Relaxed structures: Zn0.4375Cd0.5625Se/Cd0.375Mg0.625S0.125Se0.6875Te0.1875 on InP(001)

Each layer is strained to the substrate's lattice, and an alloy is one quasirandom cell.

Bulk Cd0.375Mg0.625S0.125Se0.6875Te0.1875, strained in its (001) plane (6 Cd, 10 Mg, 2 S, 11 Se and 3 Te atoms), relaxed in r2SCAN+rVV10:
32
Lattice="8.3226 0 0 0 8.3226 0 0 0 12.5548" pbc="T T T"
Mg 4.273 8.254 0.586
Cd 8.302 0 0.653
Mg 4.159 4.23 0.75
Mg 0.002 4.161 0.773
Se 6.244 4.158 2.215
Se 2.071 4.165 2.293
Te 2.161 8.312 2.346
Se 6.209 8.32 2.25
Cd 6.345 6.222 3.841
Cd 6.208 2.096 3.858
Mg 1.896 6.117 3.949
Mg 2.081 2.202 3.954
Se 0 2.112 5.452
Se 4.132 2.181 5.493
Te 4.142 6.157 5.508
S 8.316 6.19 5.461
Cd 8.242 8.254 6.959
Cd 4.237 0.093 7.086
Cd 8.309 4.207 7.089
Mg 4.163 4.045 7.232
Se 2.101 4.177 8.719
Se 6.217 4.175 8.711
Se 6.274 0.008 8.756
Te 2.04 8.315 8.758
Mg 6.241 2.117 10.219
Mg 6.181 6.233 10.244
Mg 2.079 2.21 10.333
Mg 2.184 6.124 10.386
Se 8.288 2.181 11.733
Se 8.303 6.145 11.709
Se 4.192 2.127 11.784
S 4.217 6.195 11.776

A superlattice of the two layers (23 Cd, 15 Mg, 3 S, 40 Se, 5 Te and 10 Zn atoms), relaxed in r2SCAN:
96
Lattice="8.3226 0 0 0 8.3226 0 0 0 36.6145" pbc="T T T"
Zn 0.035 8.285 0.546
Zn 0.024 4.192 0.601
Cd 4.116 0.105 0.702
Cd 4.164 4.054 0.844
Se 6.388 0.008 2.009
Se 1.921 0.102 2.138
Se 6.434 4.152 2.13
Se 1.911 4.049 2.204
Zn 1.987 2.049 3.632
Cd 2.021 6.263 3.65
Cd 6.344 2.033 3.688
Cd 6.319 6.289 3.659
Se 4.04 2.071 4.996
Se 0.142 1.958 5.236
Se 4.167 6.239 5.166
Se 0.01 6.365 5.346
Cd 4.108 0.051 6.712
Cd 0.036 4.128 6.715
Cd 4.1 4.098 6.701
Zn 0.041 0.034 6.758
Se 6.348 0.124 8.136
Se 6.237 4.048 8.245
Se 1.964 0.001 8.272
Se 2.062 4.164 8.378
Zn 6.319 2.055 9.644
Zn 2.018 2.054 9.654
Zn 2.015 6.272 9.665
Cd 6.321 6.278 9.653
Se 4.167 2.03 10.859
Se 4.052 6.283 10.99
Se 0.007 2.068 11.106
Se 0.124 6.257 11.234
Cd 4.101 4.111 12.448
Zn 0.041 4.123 12.513
Zn 0.034 0.042 12.553
Cd 4.119 0.046 12.572
Se 6.325 4.161 13.859
Se 6.35 0.004 13.958
Se 1.986 4.044 14.022
Se 1.966 0.128 14.08
Zn 2.048 2.106 15.531
Cd 6.238 2.127 15.517
Cd 2.05 6.231 15.508
Cd 6.276 6.2 15.509
Se 4.04 2.118 17.002
Se 0.093 2.174 16.998
Se 4.164 6.215 17.092
Se 8.322 6.176 17.144
Mg 4.225 0.023 18.477
Cd 8.321 0.066 18.557
Mg 0.044 4.122 18.633
Mg 4.088 4.151 18.606
Se 6.232 4.124 20.007
Se 6.193 0.036 20.098
Se 2.059 4.142 20.201
Te 2.157 0.016 20.27
Cd 6.329 6.208 21.625
Cd 6.218 2.12 21.72
Mg 1.881 6.112 21.809
Mg 2.08 2.212 21.878
Se 8.314 2.118 23.333
Te 4.149 6.149 23.331
S 8.287 6.189 23.288
Se 4.15 2.178 23.362
Cd 8.245 8.239 24.806
Cd 4.248 0.072 24.925
Cd 8.309 4.227 24.943
Mg 4.178 4.053 25.063
Se 2.119 4.175 26.545
Se 6.211 4.166 26.553
Te 2.051 8.311 26.594
Se 6.274 8.305 26.601
Mg 6.231 2.097 28.03
Mg 6.159 6.211 28.081
Mg 2.101 2.212 28.155
Mg 2.176 6.113 28.203
Se 8.289 2.192 29.513
Se 8.295 6.133 29.495
Se 4.203 2.126 29.619
S 4.202 6.191 29.599
Cd 8.293 0.002 30.957
Mg 4.263 8.244 30.963
Mg 4.178 4.238 31.124
Mg 8.313 4.161 31.106
Se 2.051 4.166 32.605
Se 6.273 4.188 32.59
Se 6.231 8.294 32.588
Te 2.123 8.305 32.673
Cd 6.295 2.077 34.177
Mg 2.05 2.211 34.247
Mg 1.83 6.102 34.248
Cd 6.428 6.244 34.25
Se 4.135 2.13 35.669
Te 4.101 6.191 35.723
Se 0.044 2.101 35.841
S 0.055 6.215 35.925
